Relaxed structures: Li3YAs2

In Li3YAs2, one As atom in 8 was replaced by Ge, Se or Sb. All runs used one cell of 24 atoms, in which the atoms and the lattice relaxed.

Li3YAs2 (C2/m), relaxed in r2SCAN (our DFT code):
{"group": "C2/m", "cell": {"a": 7.318, "b": 4.223, "c": 6.783, "beta": 90.02}, "sites": [["As", "4i", 0.1665, 0.5, 0.2487], ["Li", "2a", 0, 0, 0], ["Li", "4i", 0.1668, 0.5, 0.8532], ["Y", "2c", 0, 0, 0.5]]}

Li3YAs2 (C2/m), relaxed in PBEsol (our DFT code):
{"group": "C2/m", "cell": {"a": 7.262, "b": 4.19, "c": 6.691, "beta": 90.02}, "sites": [["As", "4i", 0.1664, 0.5, 0.2495], ["Li", "2a", 0, 0, 0], ["Li", "4i", 0.1668, 0.5, 0.8509], ["Y", "2c", 0, 0, 0.5]]}

Li3YAs2 (C2/m), relaxed in SOGGA (VASP):
{"group": "C2/m", "cell": {"a": 7.248, "b": 4.182, "c": 6.661, "beta": 90.0}, "sites": [["As", "4i", 0.1664, 0.5, 0.2494], ["Li", "2a", 0, 0, 0], ["Li", "4i", 0.1667, 0.5, 0.8504], ["Y", "2c", 0, 0, 0.5]]}

Li3YAs2 (C2/m), relaxed in r2SCAN+D3(BJ) (our DFT code):
{"group": "C2/m", "cell": {"a": 7.255, "b": 4.187, "c": 6.72, "beta": 90.02}, "sites": [["As", "4i", 0.1665, 0.5, 0.2476], ["Li", "2a", 0, 0, 0], ["Li", "4i", 0.1668, 0.5, 0.8539], ["Y", "2c", 0, 0, 0.5]]}

Ge substituting for As in Li3YAs2 (C2/m), 1 in 8, relaxed in r2SCAN (our DFT code):
24
Lattice="-2.1182 -3.6698 -6.7716 2.1191 3.6693 -6.7716 4.2284 -7.334 -0.0006" pbc="T T T"
Y 2.116 -3.668 -10.149
Y 0.002 0.003 -10.149
As 2.109 -8.557 -8.45
As -0.005 -4.892 -8.457
Ge 4.225 -4.886 -8.477
As 2.116 -1.219 -8.457
Li 2.101 -6.116 -7.78
Li -0.001 -2.446 -7.757
Li 4.229 -2.431 -7.78
Li 2.126 1.219 -7.775
Li 0.011 -7.345 -6.762
Li 4.215 -7.31 -6.797
Li 2.139 -3.681 -6.802
Li 6.319 -3.664 -6.797
Li -0.001 -4.885 -5.774
Li 2.112 -1.227 -5.774
Li 2.121 -8.564 -5.747
Li 4.23 -4.889 -5.746
As 2.116 -6.112 -5.087
As 0.008 -2.451 -5.081
As 4.233 -2.446 -5.087
As 2.118 1.224 -5.075
Y 2.114 -3.667 -3.386
Y -0.002 -0.003 -3.378

Ge substituting for As in Li3YAs2 (C2/m), 1 in 8, relaxed in PBEsol (our DFT code):
24
Lattice="-2.1023 -3.6413 -6.6789 2.1023 3.6413 -6.6789 4.1953 -7.2773 0" pbc="T T T"
Y 2.097 -3.638 -10.011
Y 0 0.001 -10.011
Ge 4.192 -4.848 -8.374
As 2.092 -8.491 -8.34
As -0.005 -4.854 -8.349
As 2.099 -1.21 -8.349
Li 2.084 -6.068 -7.687
Li -0.001 -2.427 -7.668
Li 4.195 -2.412 -7.687
Li 2.109 1.21 -7.683
Li 0.009 -7.288 -6.67
Li 4.181 -7.26 -6.698
Li 2.116 -3.65 -6.703
Li 6.276 -3.633 -6.698
Li 4.196 -4.85 -5.656
Li -0.001 -4.848 -5.68
Li 2.096 -1.217 -5.68
Li 2.102 -8.496 -5.649
As 2.1 -6.064 -5.011
As 0.007 -2.432 -5.005
As 4.199 -2.428 -5.011
As 2.1 1.215 -5.001
Y 2.098 -3.639 -3.338
Y 0 0 -3.332

Ge substituting for As in Li3YAs2 (C2/m), 1 in 8, relaxed in SOGGA (VASP):
24
Lattice="-2.0982 -3.6338 -6.6505 2.0979 3.6339 -6.6505 4.1867 -7.2623 0.0002" pbc="T T T"
Y 2.091 -3.63 -9.97
Y 0 -0.001 -9.969
As 2.088 -8.473 -8.305
As -0.005 -4.844 -8.315
Ge 4.183 -4.838 -8.34
As 2.095 -1.207 -8.315
Li 2.081 -6.055 -7.656
Li 4.187 -2.408 -7.656
Li 2.104 1.208 -7.652
Li -0.001 -2.422 -7.637
Li 4.173 -7.247 -6.667
Li 2.11 -3.641 -6.673
Li 6.265 -3.624 -6.667
Li 0.009 -7.273 -6.643
Li -0.001 -4.839 -5.654
Li 2.092 -1.214 -5.654
Li 2.097 -8.478 -5.622
Li 4.187 -4.84 -5.633
As 2.095 -6.051 -4.989
As 0.007 -2.426 -4.983
As 4.19 -2.423 -4.989
As 2.095 1.213 -4.979
Y 2.094 -3.632 -3.324
Y 0 0.001 -3.318

Ge substituting for As in Li3YAs2 (C2/m), 1 in 8, relaxed in r2SCAN+D3(BJ) (our DFT code):
24
Lattice="-2.1004 -3.6384 -6.7079 2.1007 3.6382 -6.7079 4.1924 -7.2716 -0.0002" pbc="T T T"
Y 4.194 -7.268 -10.054
Y 2.097 -3.636 -10.054
As 2.091 -8.484 -8.364
As -0.005 -4.851 -8.371
Ge 4.189 -4.844 -8.392
As 2.098 -1.209 -8.371
Li 2.083 -6.064 -7.702
Li -0.001 -2.425 -7.682
Li 4.193 -2.41 -7.702
Li 2.107 1.209 -7.698
Li 0.009 -7.282 -6.699
Li 4.18 -7.251 -6.73
Li 2.117 -3.648 -6.735
Li 6.269 -3.632 -6.73
Li 2.102 -8.49 -5.697
Li -0.001 -4.844 -5.723
Li 4.194 -4.847 -5.698
Li 2.094 -1.216 -5.723
As 2.098 -6.06 -5.046
As 0.008 -2.43 -5.041
As 4.196 -2.426 -5.046
As 2.099 1.214 -5.035
Y 2.097 -3.636 -3.354
Y 4.19 -7.274 -3.346

Se substituting for As in Li3YAs2 (C2/m), 1 in 8, relaxed in r2SCAN (our DFT code):
24
Lattice="-2.103 -3.646 -6.8031 2.106 3.6442 -6.8031 4.2154 -7.2939 -0.0019" pbc="T T T"
Y 2.063 -3.621 -10.248
Y 0.002 -0.055 -10.238
As 2.119 -8.514 -8.487
As 0.01 -4.854 -8.492
Se 4.214 -4.863 -8.493
As 2.104 -1.226 -8.492
Li 0.003 -2.432 -7.853
Li 2.098 -6.087 -7.804
Li 4.216 -2.418 -7.804
Li 2.122 1.205 -7.824
Li -2.014 -3.586 -6.746
Li 2.019 -3.596 -6.746
Li -0.006 -0.107 -6.746
Li 2.097 -8.501 -5.778
Li 0.012 -4.873 -5.788
Li 4.205 -4.858 -5.775
Li 2.121 -1.219 -5.788
As 2.097 1.219 -5.167
As 2.116 -6.081 -5.129
As -0.006 -2.427 -5.118
As 4.22 -2.437 -5.129
Y 2.109 -3.648 -3.4
Y 0.047 0.027 -3.435
Li 2.115 -3.651 -0.009

Se substituting for As in Li3YAs2 (C2/m), 1 in 8, relaxed in PBEsol (our DFT code):
24
Lattice="-2.0858 -3.6178 -6.7124 2.0902 3.6153 -6.7124 4.1839 -7.2376 -0.0027" pbc="T T T"
Y 2.053 -3.597 -10.109
Y 0.003 -0.051 -10.099
As 2.105 -8.448 -8.379
As 0.012 -4.817 -8.385
Se 4.183 -4.826 -8.38
As 2.09 -1.218 -8.385
Li 0.004 -2.413 -7.752
Li 2.085 -6.04 -7.715
Li 4.185 -2.402 -7.715
Li 2.105 1.196 -7.737
Li -2.012 -3.57 -6.664
Li 2.019 -3.576 -6.667
Li -0.002 -0.089 -6.664
Li 2.085 -8.437 -5.695
Li 0.012 -4.832 -5.698
Li 4.174 -4.821 -5.687
Li 2.103 -1.211 -5.698
As 2.1 -6.035 -5.052
As 4.189 -2.417 -5.052
As 2.082 1.209 -5.092
As -0.006 -2.408 -5.042
Y 2.094 -3.62 -3.354
Y 0.043 0.024 -3.386
Li 2.096 -3.621 -0.006

Se substituting for As in Li3YAs2 (C2/m), 1 in 8, relaxed in SOGGA (VASP):
24
Lattice="-2.0812 -3.6101 -6.686 2.0858 3.6074 -6.686 4.1752 -7.2223 -0.0028" pbc="T T T"
Y 2.051 -3.59 -10.067
Y 0.003 -0.049 -10.058
As 0.012 -4.807 -8.352
As 2.086 -1.216 -8.352
As 2.101 -8.43 -8.347
Se 4.174 -4.816 -8.346
Li 2.082 -6.027 -7.685
Li 0.004 -2.408 -7.717
Li 4.177 -2.399 -7.685
Li 2.099 1.194 -7.709
Li -2.012 -3.566 -6.64
Li 2.02 -3.572 -6.643
Li -0.001 -0.083 -6.64
Li 2.081 -8.419 -5.675
Li 0.012 -4.821 -5.676
Li 4.165 -4.811 -5.666
Li 2.098 -1.209 -5.676
As 2.078 1.206 -5.072
As 2.095 -6.023 -5.031
As -0.006 -2.402 -5.021
As 4.18 -2.412 -5.031
Y 0.041 0.023 -3.372
Y 2.09 -3.612 -3.341
Li 2.091 -3.613 -0.007

Se substituting for As in Li3YAs2 (C2/m), 1 in 8, relaxed in r2SCAN+D3(BJ) (our DFT code):
24
Lattice="-2.0852 -3.6147 -6.7391 2.0878 3.6131 -6.7391 4.1796 -7.2316 -0.0017" pbc="T T T"
Y 2.048 -3.592 -10.15
Y 0.002 -0.052 -10.14
As 2.101 -8.441 -8.401
As 0.01 -4.813 -8.405
Se 4.177 -4.821 -8.404
As 2.087 -1.216 -8.405
Li 0.003 -2.411 -7.768
Li 2.08 -6.035 -7.726
Li 4.18 -2.397 -7.726
Li 2.104 1.195 -7.748
Li -2.004 -3.561 -6.686
Li 2.008 -3.569 -6.686
Li -0.004 -0.098 -6.686
Li 2.081 -8.429 -5.732
Li 0.011 -4.829 -5.739
Li 4.169 -4.816 -5.726
Li 2.102 -1.209 -5.739
As 2.097 -6.03 -5.087
As -0.006 -2.406 -5.075
As 4.184 -2.415 -5.087
As 2.079 1.209 -5.124
Y 2.091 -3.617 -3.367
Y 0.044 0.025 -3.401
Li 2.095 -3.619 -0.008

Se substituting for As in Li3YAs2 (C2/m), 1 in 8, relaxed in HSE06 (our DFT code):
24
Lattice="-2.101 -3.6408 -6.7795 2.1026 3.6399 -6.7795 4.2047 -7.2814 -0.001" pbc="T T T"
Y 2.058 -3.615 -10.215
Y 0 -0.054 -10.2
As 2.112 -8.5 -8.455
Se 4.202 -4.853 -8.46
As 0.006 -4.846 -8.459
As 2.098 -1.223 -8.459
Li 2.09 -6.077 -7.773
Li 0.002 -2.428 -7.821
Li 4.207 -2.412 -7.773
Li 2.117 1.205 -7.796
Li -2.013 -3.583 -6.724
Li 2.015 -3.59 -6.724
Li -0.005 -0.105 -6.724
Li 2.09 -8.487 -5.76
Li 0.009 -4.865 -5.771
Li 4.195 -4.849 -5.76
Li 2.116 -1.216 -5.771
As 2.093 1.218 -5.153
As 2.11 -6.072 -5.111
As -0.006 -2.423 -5.103
As 4.211 -2.432 -5.111
Y 2.105 -3.642 -3.386
Y 0.046 0.028 -3.42
Li 2.107 -3.643 -0.009

Sb substituting for As in Li3YAs2 (C2/m), 1 in 8, relaxed in r2SCAN (our DFT code):
24
Lattice="-2.13 -3.6925 -6.8406 2.1328 3.6909 -6.8406 4.2675 -7.3861 -0.0017" pbc="T T T"
Li 2.147 -3.7 -13.607
Y 2.085 -3.665 -10.285
Y 0.008 -0.058 -10.297
As 2.146 -8.623 -8.573
As 0.001 -4.918 -8.563
As 2.129 -1.234 -8.563
Sb 4.272 -4.928 -8.507
Li 2.053 -6.203 -7.825
Li 0.005 -2.464 -7.841
Li 4.267 -2.368 -7.825
Li 2.219 1.18 -7.832
Li 4.258 -7.387 -6.874
Li 2.144 -3.699 -6.851
Li 0.01 -4.906 -5.858
Li 2.123 -1.247 -5.858
Li 2.146 -8.622 -5.807
Li 4.257 -4.919 -5.745
As 2.145 1.223 -5.159
As 2.118 -6.158 -5.13
As 0.005 -2.464 -5.147
As 4.261 -2.447 -5.13
Y 0.053 0.023 -3.457
Y 2.129 -3.691 -3.429
Li 4.262 -7.377 -0.034

Sb substituting for As in Li3YAs2 (C2/m), 1 in 8, relaxed in PBEsol (our DFT code):
24
Lattice="-2.1137 -3.6632 -6.7404 2.1156 3.6621 -6.7404 4.2341 -7.328 -0.0012" pbc="T T T"
Li 2.126 -3.669 -13.425
Y 2.067 -3.635 -10.138
Y 0.007 -0.057 -10.146
As 2.127 -8.553 -8.456
As 0.002 -4.881 -8.443
Sb 4.239 -4.889 -8.378
As 2.113 -1.224 -8.443
Li 2.038 -6.154 -7.725
Li 0.003 -2.444 -7.746
Li 4.234 -2.351 -7.725
Li 2.199 1.172 -7.741
Li 4.226 -7.332 -6.764
Li 2.122 -3.667 -6.75
Li 0.011 -4.871 -5.756
Li 2.109 -1.237 -5.756
Li 2.126 -8.553 -5.707
Li 4.223 -4.88 -5.635
As 0.001 -2.442 -5.07
As 2.127 1.214 -5.08
As 2.102 -6.112 -5.046
As 4.23 -2.427 -5.046
Y 2.114 -3.662 -3.377
Y 0.052 0.023 -3.406
Li 4.232 -7.319 -0.023

Sb substituting for As in Li3YAs2 (C2/m), 1 in 8, relaxed in SOGGA (VASP):
24
Lattice="-2.1094 -3.6554 -6.7122 2.111 3.6545 -6.7122 4.2257 -7.313 -0.001" pbc="T T T"
Li 2.121 -3.661 -13.371
Y 2.061 -3.626 -10.096
Y 0.007 -0.058 -10.104
As 2.123 -8.536 -8.418
As 0.003 -4.869 -8.408
As 2.108 -1.223 -8.408
Sb 4.23 -4.879 -8.347
Li 2.034 -6.141 -7.693
Li 0.003 -2.438 -7.716
Li 4.225 -2.346 -7.693
Li 2.195 1.17 -7.711
Li 4.219 -7.319 -6.733
Li 2.116 -3.658 -6.72
Li 2.121 -8.534 -5.682
Li 0.012 -4.861 -5.73
Li 2.105 -1.235 -5.73
Li 4.214 -4.87 -5.609
As 2.122 1.211 -5.065
As 2.099 -6.098 -5.024
As 0.001 -2.437 -5.045
As 4.221 -2.424 -5.024
Y 2.11 -3.655 -3.363
Y 0.053 0.024 -3.392
Li 4.226 -7.304 -0.021

Sb substituting for As in Li3YAs2 (C2/m), 1 in 8, relaxed in r2SCAN+D3(BJ) (our DFT code):
24
Lattice="-2.112 -3.6614 -6.7766 2.1149 3.6598 -6.7766 4.2312 -7.3237 -0.0018" pbc="T T T"
Li 2.127 -3.668 -13.49
Y 2.068 -3.634 -10.19
Y 0.008 -0.056 -10.202
As 2.127 -8.549 -8.484
As 0.002 -4.877 -8.475
As 2.111 -1.223 -8.475
Sb 4.236 -4.886 -8.422
Li 0.005 -2.443 -7.766
Li 2.199 1.171 -7.756
Li 2.037 -6.15 -7.746
Li 4.231 -2.349 -7.746
Li 4.224 -7.328 -6.806
Li 2.122 -3.665 -6.785
Li 2.126 -8.549 -5.761
Li 0.01 -4.867 -5.806
Li 2.107 -1.236 -5.806
Li 4.22 -4.877 -5.692
As 2.101 -6.106 -5.087
As 0.005 -2.443 -5.106
As 4.225 -2.427 -5.087
As 2.126 1.213 -5.12
Y 2.112 -3.66 -3.396
Y 0.051 0.022 -3.425
Li 4.23 -7.314 -0.029

Sb substituting for As in Li3YAs2 (C2/m), 1 in 8, relaxed in HSE06 (our DFT code):
24
Lattice="-2.1253 -3.6834 -6.8193 2.1273 3.6823 -6.8193 4.2557 -7.3675 -0.0012" pbc="T T T"
Li 2.139 -3.69 -13.571
Y 2.079 -3.655 -10.252
Y 0.007 -0.057 -10.265
As 2.139 -8.601 -8.543
As 0 -4.905 -8.535
Sb 4.259 -4.914 -8.478
As 2.122 -1.231 -8.535
Li 2.048 -6.186 -7.798
Li 0.004 -2.458 -7.815
Li 4.255 -2.363 -7.798
Li 2.211 1.179 -7.809
Li 4.247 -7.369 -6.85
Li 2.136 -3.688 -6.828
Li 2.139 -8.601 -5.792
Li 0.01 -4.895 -5.841
Li 2.118 -1.244 -5.841
Li 4.245 -4.906 -5.726
As 2.113 -6.143 -5.114
As 0.005 -2.458 -5.129
As 4.25 -2.441 -5.114
As 2.139 1.22 -5.146
Y 2.124 -3.681 -3.419
Y 0.052 0.023 -3.446
Li 4.252 -7.359 -0.031
